Relaxed surfaces of SbTe2MgLi5 (P3m1)

Miller indices refer to the conventional cell with roughly a = 4.6 Å, c = 11.3 Å. A slab's termination, or an adsorbate's site, needn't be the most stable one. Unless it was free, the lattice is the bulk crystal's, which may come from another functional.

A (0001) slab (5 Li, 1 Mg, 1 Sb and 2 Te atoms), relaxed in r2SCAN+rVV10 with the first 3 atoms held:
9
Lattice="4.6266 0 0 -2.3133 4.0068 0 0 0 23.7197" pbc="T T F"
Li 2.313 1.336 10.83
Sb 0 0 11.829
Mg 0 2.671 12.706
Li 0 2.671 7.373
Te 2.313 1.336 8.013
Li 0 0 8.995
Li 0 0 14.603
Te 0 2.671 15.671
Li 2.313 1.336 16.275

A (11-20) slab (25 Li, 5 Mg, 5 Sb and 10 Te atoms), relaxed in r2SCAN+rVV10:
45
Lattice="8.0136 0 0 0 11.3196 0 0 0 23.5733" pbc="T T F"
Sb 7.974 0.029 6.998
Li 0.039 2.778 7.166
Te 2.664 3.789 7.168
Te 5.354 7.504 7.177
Li 5.459 10.244 7.253
Li 5.186 4.836 7.378
Li 2.834 6.552 7.365
Li 7.853 8.626 7.37
Mg 2.408 1.043 7.529
Mg 6.778 0.853 9.394
Te 6.698 3.789 9.45
Li 1.304 10.304 9.438
Li 4.041 2.842 9.484
Li 1.36 4.697 9.463
Li 6.66 6.658 9.467
Te 1.338 7.493 9.461
Li 4.046 8.481 9.459
Sb 4.058 11.312 9.459
Sb 0.016 0.004 11.787
Mg 2.683 0.858 11.787
Li 0.008 2.806 11.787
Te 2.687 3.777 11.787
Li 5.354 4.738 11.787
Li 2.69 6.643 11.787
Te 5.352 7.505 11.787
Li 0.005 8.503 11.787
Li 5.393 10.323 11.787
Li 4.041 2.842 14.089
Te 6.698 3.789 14.123
Li 1.36 4.697 14.111
Li 6.66 6.658 14.106
Te 1.338 7.493 14.112
Li 4.046 8.481 14.114
Li 1.304 10.304 14.136
Sb 4.058 11.312 14.114
Mg 6.778 0.853 14.179
Mg 2.408 1.043 16.044
Li 5.186 4.836 16.196
Li 2.834 6.552 16.208
Li 7.853 8.626 16.203
Li 5.459 10.244 16.32
Li 0.039 2.778 16.407
Te 2.664 3.789 16.405
Te 5.354 7.504 16.396
Sb 7.974 0.029 16.575

A (0001) slab (5 Li, 1 Mg, 1 Sb and 2 Te atoms), relaxed in r2SCAN+rVV10 with the first 3 atoms held:
9
Lattice="4.6266 0 0 -2.3133 4.0068 0 0 0 23.8183" pbc="T T F"
Li 0 0 10.979
Te 0 2.671 11.948
Li 2.313 1.336 12.89
Li 2.313 1.336 7.302
Sb 0 0 8.133
Mg 0 2.671 9.012
Li 0 2.671 14.738
Te 2.313 1.336 15.717
Li 0 0 16.362

A (01-11) slab (15 Li, 3 Mg, 3 Sb and 6 Te atoms), relaxed in r2SCAN+rVV10 with the first 9 atoms held:
27
Lattice="4.6266 0 0 -2.3133 12.0078 0 0 0 23.801" pbc="T T F"
Li 0 8.057 10.937
Li 2.313 4 10.956
Li 2.313 11.962 10.972
Sb 2.313 1.342 11.897
Te 0 5.359 11.892
Te 2.313 9.304 11.913
Li 2.313 6.693 12.837
Li 0 10.691 12.838
Mg 0 2.614 12.864
Li 0 2.638 7.345
Li 0 10.661 7.345
Li 2.313 6.713 7.474
Sb 0 0.004 8.059
Te 2.313 4.019 8.133
Te 0 7.977 8.158
Li 0 5.339 9.042
Li 2.313 9.418 9.048
Mg 2.313 1.222 9.055
Li 2.313 9.428 14.642
Li 2.313 1.215 14.675
Li 0 5.36 14.652
Te 2.313 6.696 15.722
Te 0 10.626 15.736
Sb 0 2.652 15.772
Mg 2.313 3.979 16.26
Li 0 8.026 16.395
Li 2.313 11.964 16.423

A (01-12) slab (20 Li, 4 Mg, 4 Sb and 8 Te atoms), relaxed in r2SCAN+rVV10 with the first 14 atoms held:
36
Lattice="4.6266 0 0 0 13.8691 0 0 0 27.467" pbc="T T F"
Li 0 11.571 11.542
Li 2.313 4.621 11.553
Te 0 6.184 12.084
Li 2.313 7.724 12.63
Li 0 0.732 12.67
Sb 2.313 2.319 13.183
Li 2.313 10.834 13.7
Mg 0 3.807 13.766
Te 0 12.3 14.299
Li 2.313 0.017 14.813
Li 0 6.936 14.824
Te 2.313 8.499 15.354
Li 2.313 3.047 15.94
Li 0 10.039 15.9
Li 2.313 6.198 7.398
Te 0 7.653 7.775
Li 2.313 8.955 8.421
Li 0 2.304 8.454
Te 2.313 3.837 8.828
Li 0 5.379 9.358
Li 2.313 12.416 9.624
Sb 0 13.834 9.88
Li 0 8.487 10.416
Mg 2.313 1.443 10.496
Te 2.313 9.982 11.022
Sb 0 4.643 16.527
Li 0 13.14 16.904
Mg 2.313 6.161 17.096
Te 2.313 0.731 17.592
Li 0 2.177 17.777
Li 2.313 9.262 18.04
Te 0 10.845 18.663
Li 2.313 12.305 18.974
Li 0 5.466 19.198
Sb 2.313 6.945 19.849
Mg 0 8.389 19.944
